Relaxed point defects in HfCuSi2 (P4/nmm)

Each is one defect in a periodic cell, named by the atoms that it adds and removes. Nearby atoms may have rearranged, and its site needn't be the most stable one. Unless it was free, the lattice is the bulk crystal's, which may come from another functional.

One Hf vacancy (Cu16Hf15Si32), relaxed in PBEsol:
63
Lattice="-7.3057 -7.3057 0 0 7.3057 8.8705 -14.6113 14.6113 17.7411" pbc="T T T"
Hf -6.392 -2.7 2.35
Hf -2.78 0.913 2.35
Si -8.226 -2.727 4.432
Si -6.392 -0.912 4.443
Si -4.568 0.913 4.443
Si -2.752 2.747 4.432
Hf -8.217 -0.912 6.543
Hf -4.567 2.738 6.543
Si -10.058 0.913 7.317
Si -6.392 4.578 7.317
Si -6.392 0.913 7.362
Si -2.74 4.566 7.357
Cu -11.879 0.913 8.85
Cu -6.392 6.399 8.85
Cu -8.222 0.913 8.907
Cu -10.017 2.728 8.888
Cu -6.392 2.743 8.907
Cu -8.207 4.537 8.888
Cu -4.578 4.537 8.888
Cu -2.711 6.404 8.888
Si -11.871 2.74 10.393
Si -8.22 6.392 10.393
Si -4.565 6.392 10.393
Si -8.135 2.656 10.508
Hf -13.698 4.526 11.22
Hf -10.045 4.566 11.217
Hf -10.005 8.219 11.22
Hf -6.392 8.219 11.235
Si -13.698 6.408 13.212
Si -11.887 8.219 13.212
Si -15.532 4.553 13.303
Si -11.865 4.553 13.303
Si -10.033 6.385 13.303
Si -8.217 8.219 13.314
Si -6.392 10.044 13.314
Si -10.033 10.052 13.303
Hf -15.51 6.407 15.346
Hf -11.886 6.407 15.346
Hf -11.886 10.031 15.346
Hf -8.217 10.044 15.413
Si -17.339 8.219 16.188
Si -13.698 8.219 16.162
Si -13.698 11.859 16.188
Si -10.045 11.872 16.227
Cu -15.518 8.219 17.72
Cu -13.698 10.038 17.72
Cu -19.174 8.219 17.777
Cu -17.38 10.034 17.758
Cu -15.513 11.9 17.758
Cu -11.883 11.9 17.758
Cu -13.698 13.695 17.777
Cu -10.074 13.71 17.758
Si -15.525 10.046 19.264
Si -19.261 9.961 19.378
Si -15.44 13.782 19.378
Si -11.956 13.782 19.378
Hf -17.351 11.872 20.087
Si -15.509 15.525 22.082
Si -13.698 17.336 22.082
Si -19.17 11.884 22.174
Si -17.364 13.691 22.174
Hf -15.51 17.337 24.216
Hf -19.179 13.7 24.284

One Cu vacancy (Cu15Hf16Si32), relaxed in PBEsol:
63
Lattice="-7.3057 -7.3057 0 0 7.3057 8.8705 -14.6113 14.6113 17.7411" pbc="T T T"
Hf -6.375 -2.757 2.35
Hf -2.75 0.913 2.348
Si -8.219 -2.74 4.435
Si -6.386 -0.912 4.438
Si -4.566 0.913 4.44
Si -2.746 2.738 4.438
Hf -8.202 -0.896 6.521
Hf -4.566 2.738 6.534
Si -10.037 0.913 7.341
Si -6.403 4.58 7.311
Si -2.729 4.58 7.311
Si -6.299 0.913 7.474
Cu -11.872 0.913 8.871
Cu -8.211 0.913 8.883
Cu -10.042 2.743 8.871
Cu -6.421 2.768 8.871
Cu -8.219 4.566 8.871
Cu -4.566 4.558 8.858
Cu -6.396 6.389 8.871
Cu -2.736 6.389 8.871
Si -11.872 2.748 10.4
Si -8.233 2.75 10.43
Si -8.205 6.382 10.43
Si -4.566 6.384 10.4
Hf -13.681 4.583 11.22
Hf -10.063 4.583 11.22
Hf -10.047 8.219 11.207
Hf -6.382 8.219 11.219
Si -15.525 4.566 13.306
Si -11.872 4.573 13.311
Si -13.697 6.399 13.303
Si -10.047 6.399 13.303
Si -11.872 8.219 13.301
Si -8.212 8.219 13.301
Si -10.047 10.039 13.303
Si -6.386 10.044 13.308
Hf -15.542 6.41 15.391
Hf -11.872 6.403 15.393
Hf -11.872 10.035 15.393
Hf -8.202 10.028 15.391
Si -13.707 8.219 16.212
Si -13.708 11.857 16.182
Si -10.035 11.857 16.182
Si -17.444 8.219 16.345
Cu -13.701 10.049 17.741
Cu -17.322 10.074 17.741
Cu -15.525 11.872 17.741
Cu -11.872 11.879 17.729
Cu -13.727 13.67 17.741
Cu -10.017 13.67 17.741
Cu -15.532 8.219 17.754
Si -19.177 9.952 19.138
Si -11.872 13.791 19.138
Si -15.51 10.055 19.3
Si -15.539 13.688 19.3
Hf -17.368 11.854 20.091
Hf -13.697 15.525 20.078
Si -19.177 11.865 22.181
Si -17.357 13.7 22.179
Si -15.532 15.525 22.171
Si -13.697 17.345 22.174
Hf -19.177 13.7 24.275
Hf -15.542 17.334 24.262

One Si vacancy (Cu16Hf16Si31), relaxed in PBEsol:
63
Lattice="-7.3057 -7.3057 0 0 7.3057 8.8705 -14.6113 14.6113 17.7411" pbc="T T T"
Hf -6.392 -2.728 2.347
Hf -2.751 0.913 2.347
Si -8.214 -2.748 4.437
Si -6.392 -0.91 4.443
Si -4.569 0.913 4.443
Si -2.731 2.735 4.437
Hf -8.224 -0.919 6.525
Hf -4.561 2.745 6.525
Si -10.069 0.913 7.335
Si -6.392 4.59 7.335
Si -2.74 4.566 7.337
Si -6.392 0.913 7.35
Cu -11.943 0.913 8.809
Cu -6.392 6.464 8.809
Cu -8.23 0.913 8.869
Cu -10.048 2.736 8.879
Cu -6.392 2.751 8.869
Cu -8.216 4.569 8.879
Cu -4.569 4.569 8.879
Cu -2.743 6.396 8.879
Si -11.881 2.73 10.398
Si -8.217 2.738 10.414
Si -8.21 6.402 10.398
Si -4.575 6.402 10.398
Hf -13.698 4.555 11.218
Hf -10.045 4.566 11.223
Hf -10.034 8.219 11.218
Hf -6.392 8.219 11.232
Si -15.52 4.574 13.308
Si -11.876 4.574 13.308
Si -13.698 6.405 13.315
Si -10.054 6.397 13.308
Si -11.885 8.219 13.315
Si -8.216 8.219 13.313
Si -10.054 10.041 13.308
Si -6.392 10.042 13.313
Hf -15.524 6.393 15.39
Hf -11.872 6.393 15.39
Hf -11.872 10.045 15.39
Hf -8.224 10.051 15.396
Si -17.327 8.219 16.205
Si -13.698 11.848 16.205
Si -10.045 11.872 16.208
Cu -19.166 8.219 17.74
Cu -15.453 8.219 17.679
Cu -17.348 10.042 17.749
Cu -13.698 9.974 17.679
Cu -15.521 11.869 17.749
Cu -11.875 11.869 17.749
Cu -13.698 13.687 17.74
Cu -10.042 13.701 17.749
Si -19.179 10.044 19.285
Si -15.515 10.036 19.269
Si -15.523 13.7 19.285
Si -11.873 13.7 19.285
Hf -17.351 11.872 20.094
Hf -13.698 15.525 20.084
Si -19.182 11.863 22.178
Si -17.343 13.703 22.178
Si -15.512 15.525 22.185
Si -13.698 17.338 22.185
Hf -19.172 13.693 24.267
Hf -15.524 17.351 24.26
